Relaxed structures from a DFT study of BCl3 adsorbed on Ge(100)-(2×1), with one OH and one H on each dimer, and every OH on the same side of the row

They can include metastable forms and reference structures, such as a clean host or a free molecule. Learned potentials proposed many of the starting structures, and made any amorphous part.

A slab (BCl3Ge56H24O4), relaxed in r2SCAN+rVV10 with the first 32 atoms held:
88
Lattice="11.3135 0 0 0 11.3135 0 0 0 32" pbc="T T F"
H 3.679 0.85 5.012
H 9.329 0.845 5
H 4.81 1.982 5.005
H 10.466 1.981 5.005
H 0.845 3.673 5
H 6.507 3.678 5.011
H 1.98 4.81 5.005
H 7.639 4.811 5.005
H 3.673 6.502 5
H 9.335 6.507 5.012
H 4.809 7.638 5.005
H 10.467 7.639 5.005
H 0.85 9.335 5.012
H 6.502 9.33 5
H 1.982 10.467 5.005
H 7.637 10.466 5.005
Ge 2.828 0 5.94
Ge 8.485 0 5.94
Ge 0 2.828 5.94
Ge 5.657 2.828 5.94
Ge 2.828 5.657 5.94
Ge 8.485 5.657 5.94
Ge 0 8.485 5.94
Ge 5.657 8.485 5.94
Ge 1.414 1.414 7.354
Ge 7.071 1.414 7.354
Ge 4.243 4.243 7.354
Ge 9.899 4.243 7.354
Ge 1.414 7.071 7.354
Ge 7.071 7.071 7.354
Ge 4.243 9.899 7.354
Ge 9.899 9.899 7.354
Ge 11.289 0.018 8.762
Ge 8.499 2.794 8.754
Ge 2.812 2.85 8.765
Ge 0.035 5.641 8.757
Ge 5.632 5.677 8.761
Ge 2.838 8.46 8.757
Ge 8.465 8.51 8.762
Ge 5.68 11.309 8.764
Ge 4.258 1.437 10.111
Ge 7.052 4.214 10.079
Ge 9.928 7.091 10.082
Ge 1.408 9.893 10.094
Ge 4.225 7.066 10.246
Ge 7.076 9.915 10.249
Ge 9.883 1.4 10.251
Ge 1.425 4.249 10.255
Ge 8.538 5.599 11.373
Ge 2.862 11.285 11.431
Ge 5.645 2.857 11.53
Ge 11.295 8.518 11.504
Ge 8.466 0.01 11.745
Ge 0.001 2.814 11.672
Ge 2.827 5.666 11.742
Ge 5.633 8.507 11.667
Ge 7.149 6.959 12.817
Ge 1.501 1.325 12.916
Ge 9.838 4.287 12.986
Ge 1.336 7.164 13.03
Ge 4.171 9.969 13.032
Ge 6.973 1.485 13.065
Ge 4.293 4.204 13.124
Ge 9.963 9.879 13.102
Ge 9.017 7.846 14.081
Ge 6.297 5.176 14.227
Ge 5.108 0.517 14.316
Ge 3.304 2.265 14.269
Ge 8.003 3.332 14.29
Ge 10.813 6.123 14.264
Ge 2.316 9.004 14.306
Ge 0.596 10.835 14.283
H 8.383 3.023 15.744
H 11.087 5.787 15.732
H 2.699 8.638 15.746
H 5.43 0.147 15.765
O 6.266 6.109 15.81
O 8.18 8.059 15.793
O 0.426 0.331 15.871
O 2.727 2.68 15.908
H 7.451 7.415 16.002
Cl 8.332 10.758 16.14
H 2.035 2.058 16.178
H 11.265 11.079 16.499
H 5.988 5.604 16.582
B 8.629 9.041 16.816
Cl 10.488 8.805 16.998
Cl 7.724 8.721 18.352

A slab (BCl3Ge56H24O4), relaxed in r2SCAN+rVV10 with the first 32 atoms held:
88
Lattice="11.3135 0 0 0 11.3135 0 0 0 32" pbc="T T F"
H 3.679 0.85 5.012
H 9.329 0.845 5
H 4.81 1.982 5.005
H 10.466 1.981 5.005
H 0.845 3.673 5
H 6.507 3.678 5.011
H 1.98 4.81 5.005
H 7.639 4.811 5.005
H 3.673 6.502 5
H 9.335 6.507 5.012
H 4.809 7.638 5.005
H 10.467 7.639 5.005
H 0.85 9.335 5.012
H 6.502 9.33 5
H 1.982 10.467 5.005
H 7.637 10.466 5.005
Ge 2.828 0 5.94
Ge 8.485 0 5.94
Ge 0 2.828 5.94
Ge 5.657 2.828 5.94
Ge 2.828 5.657 5.94
Ge 8.485 5.657 5.94
Ge 0 8.485 5.94
Ge 5.657 8.485 5.94
Ge 1.414 1.414 7.354
Ge 7.071 1.414 7.354
Ge 4.243 4.243 7.354
Ge 9.899 4.243 7.354
Ge 1.414 7.071 7.354
Ge 7.071 7.071 7.354
Ge 4.243 9.899 7.354
Ge 9.899 9.899 7.354
Ge 11.289 0.018 8.762
Ge 8.499 2.794 8.754
Ge 2.812 2.851 8.765
Ge 0.034 5.641 8.757
Ge 5.631 5.677 8.761
Ge 2.837 8.461 8.757
Ge 8.464 8.51 8.762
Ge 5.679 11.31 8.764
Ge 4.256 1.436 10.111
Ge 7.051 4.213 10.079
Ge 9.927 7.09 10.082
Ge 1.407 9.893 10.095
Ge 4.224 7.066 10.246
Ge 7.074 9.915 10.249
Ge 9.883 1.399 10.251
Ge 1.423 4.249 10.256
Ge 8.536 5.599 11.373
Ge 2.86 11.285 11.432
Ge 5.644 2.856 11.528
Ge 11.294 8.517 11.504
Ge 8.464 0.01 11.746
Ge -0.001 2.814 11.673
Ge 2.825 5.666 11.741
Ge 5.631 8.507 11.668
Ge 7.147 6.958 12.817
Ge 1.498 1.324 12.919
Ge 9.836 4.287 12.986
Ge 1.333 7.163 13.03
Ge 4.169 9.968 13.032
Ge 6.971 1.485 13.065
Ge 4.292 4.203 13.12
Ge 9.961 9.879 13.102
Ge 9.014 7.847 14.081
Ge 6.293 5.176 14.227
Ge 5.105 0.517 14.316
Ge 3.304 2.267 14.268
Ge 8 3.332 14.291
Ge 10.809 6.123 14.264
Ge 2.313 9.002 14.307
Ge 0.592 10.834 14.285
H 8.38 3.024 15.745
H 11.083 5.787 15.732
H 2.696 8.636 15.747
H 5.424 0.148 15.766
O 6.255 6.108 15.809
O 8.178 8.054 15.794
O 0.417 0.325 15.874
O 2.732 2.69 15.909
H 7.443 7.415 15.999
Cl 8.322 10.756 16.13
H 2.044 2.067 16.187
H 11.255 11.071 16.5
H 5.976 5.603 16.581
B 8.615 9.042 16.816
Cl 10.471 8.807 17.017
Cl 7.693 8.73 18.343

A slab (BCl3Ge56H24O4), relaxed in r2SCAN+rVV10 with the first 32 atoms held:
88
Lattice="11.3135 0 0 0 11.3135 0 0 0 32" pbc="T T F"
H 3.679 0.85 5.012
H 9.329 0.845 5
H 4.81 1.982 5.005
H 10.466 1.981 5.005
H 0.845 3.673 5
H 6.507 3.678 5.011
H 1.98 4.81 5.005
H 7.639 4.811 5.005
H 3.673 6.502 5
H 9.335 6.507 5.012
H 4.809 7.638 5.005
H 10.467 7.639 5.005
H 0.85 9.335 5.012
H 6.502 9.33 5
H 1.982 10.467 5.005
H 7.637 10.466 5.005
Ge 2.828 0 5.94
Ge 8.485 0 5.94
Ge 0 2.828 5.94
Ge 5.657 2.828 5.94
Ge 2.828 5.657 5.94
Ge 8.485 5.657 5.94
Ge 0 8.485 5.94
Ge 5.657 8.485 5.94
Ge 1.414 1.414 7.354
Ge 7.071 1.414 7.354
Ge 4.243 4.243 7.354
Ge 9.899 4.243 7.354
Ge 1.414 7.071 7.354
Ge 7.071 7.071 7.354
Ge 4.243 9.899 7.354
Ge 9.899 9.899 7.354
Ge 11.293 0.025 8.76
Ge 2.806 2.847 8.763
Ge 8.508 2.817 8.761
Ge 0.018 5.626 8.756
Ge 5.639 5.678 8.762
Ge 2.858 8.468 8.757
Ge 8.462 8.505 8.761
Ge 5.667 11.293 8.761
Ge 4.234 1.413 10.102
Ge 7.083 4.258 10.1
Ge 9.891 7.053 10.082
Ge 1.431 9.913 10.082
Ge 9.904 1.425 10.25
Ge 7.059 9.896 10.246
Ge 1.405 4.232 10.254
Ge 4.249 7.073 10.251
Ge 5.682 2.815 11.444
Ge 0.037 8.451 11.399
Ge 2.813 0.014 11.496
Ge 8.487 5.668 11.498
Ge 8.474 0.01 11.678
Ge 11.301 2.835 11.736
Ge 2.825 5.653 11.687
Ge 5.656 8.486 11.723
Ge 9.983 9.802 12.879
Ge 7.013 1.492 13.02
Ge 4.329 4.172 12.956
Ge 9.817 4.317 13.05
Ge 1.346 7.133 12.993
Ge 4.162 9.97 13.022
Ge 1.453 1.346 13.08
Ge 7.137 7.016 13.063
Ge 3.415 2.292 14.219
Ge 9.089 7.985 14.223
Ge 0.5 10.698 14.212
Ge 5.165 0.499 14.277
Ge 7.962 3.342 14.31
Ge 6.177 5.112 14.265
Ge 10.821 6.17 14.28
Ge 2.316 8.972 14.276
H 5.501 0.174 15.738
H 11.205 5.846 15.726
H 2.651 8.609 15.728
H 8.298 2.97 15.756
O 8.911 8.793 15.835
O 5.71 5.654 15.908
O 11.179 11.042 15.879
H 10.464 10.424 16.099
H 10.987 1.304 16.271
Cl 3.089 2.998 16.28
H 5.099 5.031 16.32
O 10.903 2.282 16.431
H 8.556 8.212 16.516
B 11.277 2.658 17.651
Cl 11.13 4.356 18.118
Cl 0.57 1.519 18.855
